Relaxed point defects in TlTm3V4O16 (P-4m2)

Each is one defect in a periodic cell, named by the atoms that it adds and removes. Nearby atoms may have rearranged, and its site needn't be the most stable one. Unless it was free, the lattice is the bulk crystal's, which may come from another functional.

V in place of one Tm atom (O64Tl4Tm11V17, charge +2), loosely relaxed in r2SCAN:
96
Lattice="7.019 7.019 -6.2566 7.019 -7.019 -6.2566 -7.019 7.019 -6.2566" pbc="T T T"
O 7.023 5.862 -16.743
O 5.676 3.509 -15.173
O 8.293 3.508 -15.212
O 5.674 7.139 -14.692
V 6.992 3.508 -14.09
Tm 3.505 7.017 -14.105
O 3.366 2.213 -13.587
O 10.532 2.209 -13.627
O 3.365 4.804 -13.587
O 3.566 9.225 -13.64
O 7.003 2.201 -12.966
O 7.003 4.814 -12.965
V 3.24 3.509 -12.483
O 2.203 0.023 -12.076
O 4.815 0.032 -12.118
O 9.227 -0.006 -12.116
O 11.841 0.049 -12.073
O 2.202 6.993 -12.076
O 4.814 6.984 -12.119
O 1.771 3.507 -11.434
O 4.576 3.509 -11.412
O 9.338 3.508 -11.424
O 2.184 10.529 -11.439
V 3.518 0.024 -10.969
V 10.524 0.007 -10.969
V -0.143 3.507 -11.023
Tm 7.016 3.509 -10.966
V 3.518 6.994 -10.969
Tm -0.01 10.53 -10.937
O 7.025 1.362 -10.457
O 7.027 5.656 -10.455
O 0.003 8.17 -10.488
O 7.023 -1.357 -10.423
O 0.018 1.746 -10.429
O 0.019 5.266 -10.425
O 3.503 -1.294 -9.875
O 10.537 -1.298 -9.854
O 3.492 1.336 -9.869
O 10.525 1.337 -9.895
O 3.494 5.683 -9.868
O 3.502 8.313 -9.876
V -0.001 0.217 -9.452
V 0 6.796 -9.452
Tm 10.486 -3.51 -9.377
V 7.018 0.012 -9.403
V 7.019 7.008 -9.402
Tm 3.478 10.528 -9.429
Tm -3.454 3.508 -9.344
Tm 3.582 3.509 -9.302
O -1.152 3.504 -9.125
O 5.766 3.51 -8.966
O 5.669 -3.507 -8.884
O 8.282 -3.51 -8.862
O 8.38 3.509 -8.922
O 1.487 3.505 -8.624
O 5.659 0.005 -8.355
O 1.324 0.124 -8.4
O -1.344 6.896 -8.435
O 1.325 6.893 -8.4
O 5.66 7.016 -8.354
O 8.368 0.009 -8.338
Tm 3.506 0.022 -7.852
Tm 3.507 6.997 -7.852
V 6.965 -3.507 -7.786
V 0.036 3.507 -7.816
V 7.06 3.511 -7.834
Tm -3.513 7.02 -7.848
O 3.509 -2.209 -7.37
O -3.45 4.812 -7.383
O 3.607 2.194 -7.327
O 3.603 4.824 -7.327
O -0.079 2.206 -6.69
O 7.025 2.224 -6.691
O -0.078 4.81 -6.691
O 7.025 4.799 -6.692
O 6.923 -4.789 -6.609
O 6.927 -2.223 -6.614
V 3.604 -3.509 -6.288
Tl 0.002 0.011 -6.256
Tl 7.021 0.019 -6.323
V -3.501 3.509 -6.261
Tl 0.002 7.004 -6.258
Tl 7.022 7.005 -6.321
V 3.528 3.509 -6.225
O 2.207 0.006 -5.859
O 4.821 -0.054 -5.817
O 5.073 -3.508 -5.227
O -2.223 3.508 -5.124
O 2.195 3.508 -5.135
O 4.822 3.509 -5.106
V 3.505 -0.009 -4.712
Tm -0.018 3.509 -4.683
O 0.003 1.356 -4.167
O 3.503 -1.338 -3.638
O 3.52 1.297 -3.598
O 1.35 -0.005 -2.08

V in place of one Tm atom (O64Tl4Tm11V17, charge +1, atomic moments summing to 0.9 μB), loosely relaxed in r2SCAN:
96
Lattice="7.019 7.019 -6.2566 7.019 -7.019 -6.2566 -7.019 7.019 -6.2566" pbc="T T T"
O 7.022 5.838 -16.744
O 5.68 3.508 -15.181
O 8.293 3.508 -15.213
O 5.667 7.139 -14.698
V 6.993 3.508 -14.092
Tm 3.508 7.009 -14.106
O 3.399 2.206 -13.593
O 10.509 2.205 -13.626
O 3.399 4.812 -13.594
O 3.562 9.223 -13.639
O 7.001 2.197 -12.975
O 7 4.82 -12.975
V 3.327 3.509 -12.472
O 2.208 0.013 -12.075
O 4.82 0.023 -12.118
O 9.22 -0.015 -12.116
O 11.833 0.05 -12.073
O 2.208 7.005 -12.075
O 4.82 6.994 -12.119
O 1.971 3.509 -11.371
O 4.687 3.509 -11.412
O 9.271 3.509 -11.422
O 2.18 10.528 -11.441
V -0.184 3.508 -11.084
V 3.525 0.013 -10.971
V 10.516 0.003 -10.97
Tm 6.991 3.509 -10.962
V 3.525 7.006 -10.971
Tm -0.015 10.529 -10.944
O 7.021 1.353 -10.454
O 0.008 1.691 -10.454
O 0.009 5.325 -10.453
O 7.022 5.664 -10.454
O 0.002 8.198 -10.488
O 7.024 -1.362 -10.418
O 3.508 -1.304 -9.876
O 10.534 -1.305 -9.859
O 3.516 1.32 -9.869
O 10.5 1.327 -9.892
O 3.517 5.699 -9.869
O 3.508 8.323 -9.876
V -0.003 0.21 -9.463
V -0.002 6.807 -9.464
Tm 10.491 -3.51 -9.368
V 7.017 0.006 -9.398
Tm -3.444 3.509 -9.372
Tm 3.548 3.509 -9.354
V 7.018 7.013 -9.398
Tm 3.478 10.528 -9.417
O -1.157 3.507 -9.105
O 5.75 3.51 -8.956
O 5.67 -3.509 -8.875
O 8.287 -3.511 -8.868
O 8.374 3.509 -8.912
O 1.506 3.506 -8.57
O 1.326 0.124 -8.402
O -1.351 6.896 -8.441
O 1.327 6.894 -8.402
O 5.661 -0.01 -8.347
O 8.367 0.001 -8.332
O 5.662 7.029 -8.347
Tm 3.503 0.017 -7.853
Tm 3.503 7.001 -7.853
V 6.975 -3.509 -7.789
V 0.028 3.507 -7.818
V 7.05 3.51 -7.835
Tm -3.51 7.028 -7.849
O 3.488 -2.205 -7.37
O -3.456 4.814 -7.382
O 3.613 2.188 -7.333
O 3.611 4.83 -7.333
O -0.098 2.205 -6.68
O 7.019 2.218 -6.695
O -0.096 4.81 -6.681
O 7.019 4.802 -6.695
O 6.947 -4.775 -6.598
O 6.949 -2.242 -6.599
V 3.551 -3.51 -6.275
Tl 0.002 0.018 -6.277
Tl 7.021 0.009 -6.302
V -3.504 3.509 -6.265
Tl 0.002 6.999 -6.278
Tl 7.022 7.012 -6.301
V 3.526 3.509 -6.241
O 2.201 0.014 -5.859
O 4.814 -0.053 -5.816
O 4.941 -3.509 -5.174
O -2.228 3.509 -5.12
O 2.193 3.508 -5.143
O 4.817 3.509 -5.114
V 3.497 -0.004 -4.713
Tm -0.019 3.509 -4.694
O 0.005 1.36 -4.161
O 3.48 -1.328 -3.635
O 3.516 1.304 -3.602
O 1.349 0 -2.075

V in place of one Tl atom (O64Tl3Tm12V17, charge +2), loosely relaxed in r2SCAN:
96
Lattice="7.019 7.019 -6.2566 7.019 -7.019 -6.2566 -7.019 7.019 -6.2566" pbc="T T T"
O 6.957 5.94 -17.033
O 5.704 3.658 -15.19
O 8.314 3.661 -15.193
O 5.606 6.948 -14.668
V 7.01 3.581 -14.085
Tm 3.475 7.014 -14.089
O 3.489 2.18 -13.629
O 10.524 2.181 -13.615
O 3.45 4.801 -13.631
O 3.53 9.227 -13.633
O 7.024 2.222 -13.026
O 7.004 4.827 -12.896
Tl 6.994 0.03 -12.523
V 3.474 3.49 -12.518
V 3.497 10.539 -12.52
O 1.788 -0.024 -12.08
O 4.544 -0.007 -12.071
O 9.39 -0.008 -12.097
O 2.196 7.039 -12.052
O 4.812 7.001 -12.125
O 12.123 0.006 -12.02
O 2.166 3.487 -11.399
O 4.793 3.477 -11.416
O 9.232 3.518 -11.417
O 2.171 10.526 -11.431
V 3.218 -0.011 -10.998
V 10.666 -0.008 -10.966
Tm 7.012 3.439 -10.979
V 3.537 7.014 -10.968
Tm -0.008 10.637 -10.921
Tm -0.008 3.632 -10.849
O 7.014 1.224 -10.573
O -0.007 5.814 -10.552
O 7.013 -1.481 -10.297
O 6.987 5.552 -10.338
O -0.005 8.514 -10.339
O -0.03 1.556 -10.174
O 3.35 -1.314 -9.91
O 10.522 -1.313 -9.89
O 3.315 1.291 -9.899
O 10.546 1.295 -9.88
O 3.583 5.705 -9.863
O 3.592 8.317 -9.858
V 6.978 -0.064 -9.39
V -0.05 0.081 -9.415
Tm 3.486 3.492 -9.395
V 7.044 6.927 -9.36
V 0.035 7.112 -9.391
Tm 3.507 10.529 -9.39
O 8.307 -3.754 -8.874
O 5.707 -3.742 -8.866
O 5.706 3.434 -8.916
O 8.316 3.435 -8.925
O -1.317 3.691 -8.86
O 1.303 3.687 -8.869
O 5.594 0.005 -8.408
O 1.41 7.037 -8.39
O 1.278 -0.091 -8.337
O 8.295 0.002 -8.259
O -1.288 7.025 -8.281
O 5.814 6.909 -8.101
Tm 3.452 -0.006 -7.87
V 7.014 3.574 -7.851
Tm -3.467 7.013 -7.892
Tm 3.554 7.013 -7.867
V 7.008 -3.868 -7.781
V -0.005 3.617 -7.77
O 3.557 -2.215 -7.385
O 3.478 2.205 -7.39
O -3.57 4.827 -7.375
O 3.54 4.828 -7.355
O 7.034 5.066 -6.826
O 7.003 -5.34 -6.706
O 7.009 -2.537 -6.725
O -0.008 2.254 -6.715
O 7.01 2.341 -6.678
O 0.006 4.887 -6.59
V 3.532 -3.52 -6.261
Tl 0.002 0.015 -6.276
Tl 7.027 -0.028 -6.295
V 3.502 3.508 -6.263
V 6.924 6.853 -6.325
O 4.86 0.016 -5.888
O 2.229 -0.006 -5.823
O 4.832 3.532 -5.179
O 4.838 -3.558 -5.14
O -2.219 3.538 -5.134
O 2.202 3.498 -5.129
V 3.564 -0.001 -4.739
Tm -0.009 3.427 -4.649
O -0.056 1.232 -4.202
O 3.577 -1.312 -3.64
O 3.577 1.301 -3.629
Tm 3.517 -3.512 -3.136
Tm 3.492 3.499 -3.131
O 1.395 -0.068 -2.122

V in place of one Tl atom (O64Tl3Tm12V17, charge +1, atomic moments summing to 1 μB), loosely relaxed in r2SCAN:
96
Lattice="7.019 7.019 -6.2566 7.019 -7.019 -6.2566 -7.019 7.019 -6.2566" pbc="T T T"
O 7.017 5.941 -17.046
O 5.703 3.666 -15.187
O 8.315 3.667 -15.188
O 5.662 6.906 -14.649
V 7.009 3.59 -14.084
Tm 3.517 7.01 -14.123
O 3.507 2.19 -13.623
O 10.507 2.188 -13.621
O 3.46 4.809 -13.638
O 3.54 9.214 -13.641
O 7.012 2.226 -13.031
O 7.009 4.828 -12.876
V 3.485 3.503 -12.52
V 10.53 3.501 -12.518
V 3.5 10.518 -12.519
O 1.925 -0.002 -12.079
O 4.633 -0.005 -12.095
O 9.397 -0.004 -12.096
O 12.114 -0.003 -12.075
O 2.188 7.031 -12.083
O 4.808 7.005 -12.105
O 2.182 3.501 -11.401
O 4.802 3.502 -11.415
O 9.214 3.505 -11.411
O 2.179 10.506 -11.425
V 3.314 -0.009 -10.999
V 10.713 -0.007 -10.999
Tm 7.008 3.435 -10.961
V 3.506 7.013 -10.977
Tm -0.011 3.596 -10.914
Tm -0.009 10.645 -10.942
O 7.013 1.23 -10.576
O -0.013 5.8 -10.548
O 7.011 -1.472 -10.32
O 7.008 5.544 -10.277
O -0.015 8.514 -10.316
O -0.006 1.575 -10.128
O 3.431 -1.318 -9.909
O 10.586 -1.317 -9.913
O 3.397 1.296 -9.893
O 10.62 1.296 -9.896
O 3.538 5.707 -9.868
O 3.535 8.315 -9.863
V 7.01 -0.06 -9.399
V -0.007 0.064 -9.445
Tm 3.488 3.494 -9.394
Tm 10.529 3.496 -9.392
V -0.015 7.1 -9.392
V 7.006 6.94 -9.345
O 5.703 -3.71 -8.877
O 8.315 -3.709 -8.878
O 5.697 3.394 -8.91
O 8.317 3.397 -8.907
O -1.325 3.694 -8.877
O 1.305 3.693 -8.879
O 1.334 -0.112 -8.38
O 5.653 0.004 -8.35
O 8.363 0.003 -8.345
O -1.371 7.019 -8.339
O 1.342 7.019 -8.339
O 5.741 6.962 -8.169
Tm 3.481 -0.009 -7.864
Tm 3.506 7.013 -7.857
V 7.01 -3.765 -7.766
V 7.006 3.497 -7.829
V -0.01 3.608 -7.794
Tm -3.536 7.013 -7.847
O 3.539 -2.211 -7.379
O 3.459 2.197 -7.383
O -3.568 4.816 -7.361
O 3.546 4.819 -7.362
O 7.008 4.924 -6.781
O 7.013 -5.112 -6.654
O 7.009 -2.398 -6.722
O 7.009 2.247 -6.657
O -0.009 2.251 -6.723
O -0.007 4.874 -6.609
V 7.005 6.828 -6.442
Tl 7.007 -0.055 -6.306
Tl -0.011 0.024 -6.328
V 3.496 3.503 -6.263
Tl -0.012 7.042 -6.281
O 2.189 -0.015 -5.843
O 4.808 0.01 -5.827
O 4.82 3.491 -5.172
O 4.815 -3.522 -5.142
O -2.213 3.513 -5.139
O 2.193 3.513 -5.138
V 3.49 -0.007 -4.717
Tm -0.01 3.43 -4.641
O -0.009 1.222 -4.208
O 3.455 -1.312 -3.607
O 3.459 1.296 -3.604
Tm -3.503 3.507 -3.132
Tm 3.483 3.506 -3.133
O 1.246 -0.06 -1.9

Tl in place of one O atom (O63Tl5Tm12V16, charge +1), loosely relaxed in r2SCAN:
96
Lattice="7.019 7.019 -6.2566 7.019 -7.019 -6.2566 -7.019 7.019 -6.2566" pbc="T T T"
O 7.03 5.602 -16.51
O 5.712 3.373 -15.157
O 8.345 3.432 -15.168
O 5.725 7.092 -14.484
V 7.035 3.444 -14.074
Tm 3.601 6.982 -14.035
O 3.457 2.146 -13.68
O 10.543 2.136 -13.707
O 3.534 4.765 -13.552
O 3.494 9.201 -13.614
O 7.027 4.787 -13.008
O 7.071 2.165 -12.89
Tl 13.212 0.216 -12.485
V 3.536 3.416 -12.508
V 10.565 3.413 -12.548
O 10.834 -0.063 -12.212
O 4.637 0.022 -12.163
O 2.242 6.947 -12.175
O 4.861 7.008 -12.065
Tl 1.835 -0.632 -11.797
O 2.26 3.397 -11.361
O 4.868 3.42 -11.434
O 9.26 3.425 -11.428
O 2.203 10.611 -11.419
O 8.418 -0.293 -11.068
Tm 0.059 3.489 -10.965
V 3.51 6.957 -11.029
Tm 7.056 3.602 -10.945
Tm -0.031 10.485 -10.945
V 10.104 -0.092 -10.716
O 6.27 -1.213 -10.584
O 7.165 5.753 -10.543
O 0.131 8.316 -10.511
V 4.646 -0.194 -10.43
O 0.132 5.615 -10.376
O 0.089 1.366 -10.302
O 6.766 1.498 -10.263
O 3.463 5.626 -9.96
O 3.387 8.287 -9.963
O 3.588 -1.381 -9.859
O 3.845 1.192 -9.792
O 10.482 1.281 -9.784
O 10.671 -1.346 -9.711
V 7.155 0.046 -9.525
Tm 3.567 3.421 -9.395
Tm 10.554 3.472 -9.409
V 0.076 6.999 -9.428
Tm 3.53 10.435 -9.386
V 0.046 0.005 -9.287
O 8.32 -3.144 -9.017
O 5.712 -3.496 -8.924
O -1.291 3.509 -8.927
O 1.359 3.471 -8.9
O 8.37 3.511 -8.939
O 5.734 3.671 -8.924
O 5.606 7.079 -8.639
O 5.664 -0.109 -8.547
O -1.347 7.041 -8.473
O 8.414 0.017 -8.384
O 1.447 -0.003 -8.301
O 1.34 7.024 -8.229
Tm 3.493 6.948 -8.087
Tm -3.465 7.024 -7.995
V 7.049 -3.304 -7.855
V 0.028 3.485 -7.84
V 7.05 3.492 -7.835
Tm 3.531 -0.025 -7.741
O 3.509 4.783 -7.456
O 3.546 -2.26 -7.351
O -3.477 4.826 -7.366
O 3.537 2.176 -7.339
O 7.241 -4.585 -6.797
O 6.968 2.149 -6.73
O 0.02 2.209 -6.686
O 7.109 4.71 -6.67
O 0.022 4.809 -6.721
O 6.952 -2.059 -6.642
Tl -0.135 7 -6.439
Tl 7.068 0.045 -6.324
V -3.494 3.494 -6.273
V 3.522 3.531 -6.283
Tl 0.056 0.016 -6.239
O 4.873 -0.011 -5.863
O 2.267 -0.037 -5.824
O 4.867 -3.651 -5.193
O -2.196 3.431 -5.162
O 4.819 3.546 -5.154
O 2.21 3.573 -5.182
V 3.577 -0.025 -4.733
Tm -0.006 3.581 -4.703
O 0.2 1.466 -4.17
O 3.534 1.304 -3.663
O 3.575 -1.344 -3.646
V 0.096 0.072 -3.18
Tm 3.501 3.49 -3.124
O 1.371 -0.01 -2.057

Tl in place of one O atom (O63Tl5Tm12V16, charge +3), loosely relaxed in r2SCAN:
96
Lattice="7.019 7.019 -6.2566 7.019 -7.019 -6.2566 -7.019 7.019 -6.2566" pbc="T T T"
O 7.048 5.551 -16.512
V 6.987 7.009 -15.627
O 5.681 3.414 -15.165
O 8.315 3.426 -15.16
O 5.644 7.07 -14.597
V 7.001 3.472 -14.073
Tm 3.534 6.97 -14.057
O 3.415 2.138 -13.623
O 10.519 2.159 -13.619
O 3.522 4.768 -13.607
O 3.458 9.201 -13.634
O 7.01 4.806 -12.98
O 7.012 2.184 -12.918
Tl 13.732 0.186 -12.662
V 3.487 3.453 -12.508
V 10.502 3.477 -12.517
Tl 0.049 7.05 -12.477
Tl 7.017 7.009 -12.508
V 3.519 10.484 -12.522
O 11.684 -0.063 -12.107
O 4.772 0.031 -12.108
O 2.238 6.97 -12.084
O 4.838 7.016 -12.077
O 9.105 -0.039 -12.001
Tl 2.043 -0.923 -11.631
O 2.188 3.495 -11.385
O 4.807 3.453 -11.416
O 9.202 3.483 -11.396
O 2.182 10.651 -11.394
V 3.537 6.988 -10.955
V 10.432 -0.031 -10.921
Tm -0.014 3.472 -10.943
Tm 6.998 3.561 -10.945
Tm -0.104 10.454 -10.924
O -0.029 1.244 -10.568
O 6.716 -1.241 -10.508
O 7.06 5.712 -10.465
O 0.055 8.317 -10.504
V 4.678 0.013 -10.396
O 6.832 1.365 -10.414
O 0.034 5.605 -10.422
O 3.713 -1.318 -9.898
O 3.689 1.268 -9.913
O 3.548 5.684 -9.855
O 3.491 8.31 -9.876
O 10.482 -1.33 -9.819
O 10.469 1.289 -9.849
V 7.088 0.031 -9.393
Tm 3.48 3.521 -9.389
Tm 10.5 3.478 -9.414
V 0.055 6.977 -9.434
Tm 3.5 10.441 -9.346
O 8.299 -3.316 -8.955
O 5.688 -3.482 -8.938
O 1.278 3.419 -8.923
O -1.345 3.45 -8.912
O 8.307 3.541 -8.894
O 5.683 3.573 -8.917
O 5.557 0.027 -8.562
O 1.352 0.067 -8.36
O -1.299 7.015 -8.375
O 1.392 6.99 -8.379
O 5.662 7.072 -8.401
O 8.375 -0.011 -8.309
Tm -3.412 7.049 -7.966
V 6.999 -3.39 -7.852
Tm 3.495 6.977 -7.858
V -0.027 3.463 -7.823
V 6.981 3.55 -7.813
Tm 3.421 -0.018 -7.713
O 3.476 -2.236 -7.387
O 3.494 2.178 -7.388
O 3.445 4.795 -7.376
O -3.502 4.852 -7.287
O 7.073 -4.703 -6.74
O 6.929 -2.104 -6.713
O -0.021 2.177 -6.676
O 6.967 2.202 -6.735
O -0.016 4.791 -6.712
O 6.969 4.845 -6.653
Tl 0.015 7.001 -6.42
V 3.469 3.488 -6.269
O 4.833 -0.02 -5.88
O 2.218 -0.037 -5.791
O 4.799 -3.553 -5.164
O -2.208 3.421 -5.162
O 2.168 3.486 -5.157
O 4.771 3.511 -5.149
V 3.557 -0.028 -4.715
Tm -0.012 3.52 -4.7
O 0.112 1.396 -4.135
O 3.574 -1.327 -3.607
O 3.563 1.293 -3.634
V 0.072 0.025 -3.136
Tm 3.48 3.498 -3.126
O 1.394 -0.025 -2.037

Tl in place of one O atom (O63Tl5Tm12V16, charge +5), loosely relaxed in r2SCAN:
96
Lattice="7.019 7.019 -6.2566 7.019 -7.019 -6.2566 -7.019 7.019 -6.2566" pbc="T T T"
O 7.328 5.657 -16.721
Tm 10.554 3.445 -15.578
O 5.714 3.563 -15.159
O 8.324 3.5 -15.132
O 5.636 6.874 -14.757
Tm 3.504 6.983 -14.107
V 7.016 3.533 -14.036
O 3.48 2.221 -13.653
O 3.599 9.215 -13.683
O 10.587 2.167 -13.614
O 3.499 4.83 -13.606
O 6.979 2.195 -12.944
O 7.032 4.817 -12.866
Tl 13.639 0.266 -12.611
V 3.483 3.514 -12.509
V 10.495 3.492 -12.526
Tl 0.069 7.077 -12.475
V 3.571 10.412 -12.507
O 4.516 0.091 -12.173
O 11.655 -0.203 -12.11
O 4.88 7.032 -12.123
O 2.271 7.074 -12.108
O 9.071 0.127 -12.011
O 9.188 3.445 -11.408
O 2.173 3.534 -11.403
O 4.793 3.509 -11.392
O 2.208 10.425 -11.391
V 3.577 7.035 -10.985
V 10.383 -0.019 -10.933
Tm -0.016 3.536 -10.931
Tm 6.968 3.473 -10.926
Tm -0.132 10.453 -10.881
O 6.397 1.093 -10.584
V 4.545 0.238 -10.483
O -0.03 1.324 -10.522
O 0.057 5.666 -10.489
O 0.018 8.353 -10.463
O 7.222 -1.461 -10.365
O 7.229 5.573 -10.216
O 3.519 -1.227 -10.068
O 10.546 1.299 -9.875
O 3.502 1.381 -9.925
O 3.545 5.731 -9.887
O 3.557 8.335 -9.879
O 10.297 -1.301 -9.819
Tm 10.504 3.488 -9.476
Tm 10.517 -3.482 -9.388
V 7.012 -0.122 -9.411
V 0.019 0.028 -9.394
Tm 3.451 3.598 -9.379
V 0.058 6.991 -9.435
O 5.724 -3.504 -8.968
O 8.341 -3.546 -8.916
O 8.311 3.313 -8.884
O -1.369 3.547 -8.889
O 1.251 3.487 -8.904
O 5.703 3.563 -8.878
O 5.416 -0.258 -8.717
O 1.401 6.995 -8.397
O 5.677 7.019 -8.426
O 1.301 0.132 -8.285
O 8.265 0.206 -8.323
O -1.283 6.954 -8.346
Tm -3.404 7.153 -8.006
V 7.019 -3.421 -7.857
Tm 3.494 6.989 -7.886
V -0.051 3.505 -7.799
V 7.018 3.537 -7.803
Tm 3.396 -0.027 -7.723
O 3.447 -2.235 -7.417
O 3.555 2.18 -7.382
O 3.398 4.805 -7.393
O -3.627 4.922 -7.15
O 7.012 -2.065 -6.815
O 6.991 -4.674 -6.66
O -0.054 2.175 -6.698
O 6.884 2.243 -6.685
O -0.048 4.803 -6.637
O 7.185 4.892 -6.635
Tl -0.01 6.987 -6.44
V 3.494 3.498 -6.281
Tl 0.025 -0.015 -6.192
O 4.848 -0.054 -5.908
O 2.234 -0.046 -5.788
Tl -4.953 5.687 -5.488
O 4.784 -3.471 -5.162
O -2.167 3.42 -5.164
O 2.201 3.429 -5.169
O 4.793 3.619 -5.15
V 3.582 -0.026 -4.731
Tm 0.057 3.389 -4.675
O 0.214 1.224 -4.111
O 3.6 1.317 -3.671
O 3.521 -1.292 -3.572
V 0.161 -0.066 -2.996
O 1.384 0.009 -1.657

Tl in place of one O atom (O63Tl5Tm12V16, charge +2, atomic moments summing to 0.9 μB), loosely relaxed in r2SCAN:
96
Lattice="7.019 7.019 -6.2566 7.019 -7.019 -6.2566 -7.019 7.019 -6.2566" pbc="T T T"
O 6.922 5.611 -16.605
V 7.011 6.998 -15.586
O 5.719 3.414 -15.178
O 8.351 3.529 -15.184
O 5.74 7.003 -14.442
V 7.041 3.488 -14.093
Tm 3.594 6.993 -14.024
O 10.499 2.193 -13.68
O 3.468 2.155 -13.646
O 3.523 4.784 -13.6
O 3.464 9.222 -13.57
O 7.079 2.172 -12.968
O 7.017 4.779 -12.954
Tl 13.423 0.089 -12.518
V 3.495 3.462 -12.518
V 10.523 3.469 -12.531
Tl 7.053 6.98 -12.482
O 4.674 0.023 -12.17
O 11.163 0.023 -12.18
O 2.227 7.011 -12.152
O 4.846 7.04 -12.044
Tl 2.016 -0.732 -11.648
O 9.219 3.44 -11.415
O 2.197 3.49 -11.396
O 4.811 3.497 -11.425
O 2.226 10.719 -11.383
O 8.557 0.136 -11.136
Tm 6.996 3.453 -10.957
V 3.499 7.047 -11.005
Tm -0.039 10.476 -10.954
Tm -0.002 3.484 -10.947
V 10.24 0.026 -10.749
O 6.382 1.219 -10.579
O 0.095 5.644 -10.465
O 0.136 8.342 -10.459
O 6.689 -1.463 -10.351
V 4.717 0.198 -10.444
O -0.084 1.327 -10.381
O 7.118 5.587 -10.425
O 3.63 1.346 -9.9
O 3.476 5.729 -9.917
O 3.445 8.376 -9.929
O 10.579 -1.315 -9.767
O 3.875 -1.216 -9.832
O 10.659 1.305 -9.717
V 7.186 -0.067 -9.542
Tm 3.556 -3.471 -9.373
Tm 10.513 3.504 -9.4
Tm 3.489 3.562 -9.396
V 0.082 6.99 -9.441
O 8.303 3.293 -8.972
O 5.72 -3.647 -8.917
O 8.343 -3.444 -8.945
O -1.333 3.537 -8.885
O 1.294 3.497 -8.918
O 5.683 3.496 -8.917
O 5.704 0.088 -8.548
O -1.326 7.006 -8.465
O 5.658 7.015 -8.455
O 8.433 -0.07 -8.394
O 1.452 -0.045 -8.449
O 1.359 6.975 -8.254
Tm 3.504 7.037 -8.032
Tm -3.437 7.053 -8.006
V 7.034 -3.472 -7.836
Tm 3.52 -0.005 -7.781
V 7.009 3.411 -7.838
V -0.005 3.506 -7.813
O 3.525 -2.213 -7.361
O 3.493 2.217 -7.374
O 3.471 4.847 -7.421
O -3.506 4.852 -7.377
O 7.106 -4.733 -6.697
O 6.948 -2.152 -6.718
O 6.98 2.118 -6.682
O 0.023 2.187 -6.714
O 7.081 4.707 -6.736
O 0.017 4.813 -6.66
Tl -0.07 6.997 -6.45
Tl 7.056 -0.024 -6.327
V -3.48 3.53 -6.263
V 3.502 3.549 -6.289
O 2.238 -0.023 -5.866
O 4.853 -0.002 -5.884
O 4.812 -3.58 -5.164
O -2.171 3.48 -5.173
O 2.208 3.569 -5.162
O 4.816 3.551 -5.182
V 3.55 -0.009 -4.759
Tm 0.024 3.423 -4.683
O 0.154 1.279 -4.207
O 3.546 -1.321 -3.667
O 3.54 1.312 -3.674
V 0.099 -0.064 -3.136
Tm 3.516 3.505 -3.135
O 1.404 -0.06 -2.053

Tl in place of one O atom (O63Tl5Tm12V16, charge +4, atomic moments summing to 0.8 μB), loosely relaxed in r2SCAN:
96
Lattice="7.019 7.019 -6.2566 7.019 -7.019 -6.2566 -7.019 7.019 -6.2566" pbc="T T T"
O 7.171 5.586 -16.607
Tm 10.552 3.466 -15.587
O 5.702 3.495 -15.166
O 8.327 3.457 -15.135
O 5.64 6.972 -14.668
V 7.011 3.494 -14.055
Tm 3.517 6.995 -14.08
O 3.46 2.187 -13.633
O 10.571 2.18 -13.617
O 3.49 4.812 -13.613
O 3.531 9.233 -13.648
O 6.987 2.176 -12.935
O 7.022 4.799 -12.917
Tl 13.721 0.18 -12.65
V 3.475 3.498 -12.512
V 10.493 3.494 -12.518
Tl 7.03 6.99 -12.487
Tl 0.058 7.054 -12.474
V 3.54 10.482 -12.512
O 11.685 -0.132 -12.103
O 4.612 0.078 -12.14
O 4.856 7.027 -12.104
O 2.251 7.052 -12.094
O 9.1 0.098 -12.013
O 9.185 3.447 -11.402
O 2.17 3.518 -11.398
O 4.788 3.503 -11.404
O 2.197 10.572 -11.372
V 3.557 7.04 -10.971
V 10.418 -0.014 -10.929
Tm -0.024 3.497 -10.938
Tm 6.968 3.478 -10.936
Tm -0.116 10.445 -10.905
O 6.472 1.127 -10.558
O 0.001 1.276 -10.54
O 0.05 5.635 -10.476
O 0.02 8.333 -10.467
O 7.186 -1.443 -10.352
V 4.621 0.226 -10.444
O 7.13 5.596 -10.343
O 3.672 -1.221 -9.96
O 10.538 1.303 -9.857
O 3.565 1.372 -9.902
O 3.536 5.736 -9.872
O 3.534 8.353 -9.881
O 10.366 -1.307 -9.822
Tm 10.514 -3.497 -9.39
V 7.067 -0.089 -9.39
V -0.005 0.006 -9.378
Tm 10.491 3.489 -9.443
Tm 3.45 3.598 -9.382
V 0.053 6.972 -9.435
O 5.719 -3.5 -8.961
O 8.335 -3.558 -8.92
O 8.289 3.368 -8.903
O -1.365 3.514 -8.902
O 1.255 3.474 -8.911
O 5.679 3.546 -8.895
O 5.509 -0.167 -8.627
O -1.292 6.949 -8.357
O 1.396 6.986 -8.393
O 5.663 7.029 -8.419
O 1.333 0.078 -8.321
O 8.327 0.194 -8.308
Tm -3.414 7.106 -7.989
V 7.017 -3.444 -7.854
Tm 3.495 7.005 -7.865
V -0.049 3.499 -7.81
V 6.989 3.531 -7.808
Tm 3.42 -0.02 -7.723
O 3.449 -2.226 -7.4
O 3.53 2.189 -7.382
O 3.407 4.816 -7.384
O -3.592 4.913 -7.218
O 7.023 -2.1 -6.789
O 6.979 -4.714 -6.679
O -0.045 2.174 -6.716
O 6.904 2.223 -6.695
O 7.09 4.869 -6.659
O -0.041 4.801 -6.648
Tl 0.004 6.982 -6.431
V 3.481 3.503 -6.276
O 4.847 -0.048 -5.9
O 2.229 -0.027 -5.79
Tl -4.944 5.901 -5.359
O 4.783 -3.485 -5.158
O 2.188 3.446 -5.163
O -2.184 3.466 -5.168
O 4.784 3.588 -5.153
V 3.575 -0.023 -4.728
Tm 0.029 3.415 -4.689
O 0.121 1.265 -4.185
O 3.606 1.308 -3.655
O 3.538 -1.306 -3.595
V 0.096 -0.048 -3.096
O 1.383 0.004 -1.909
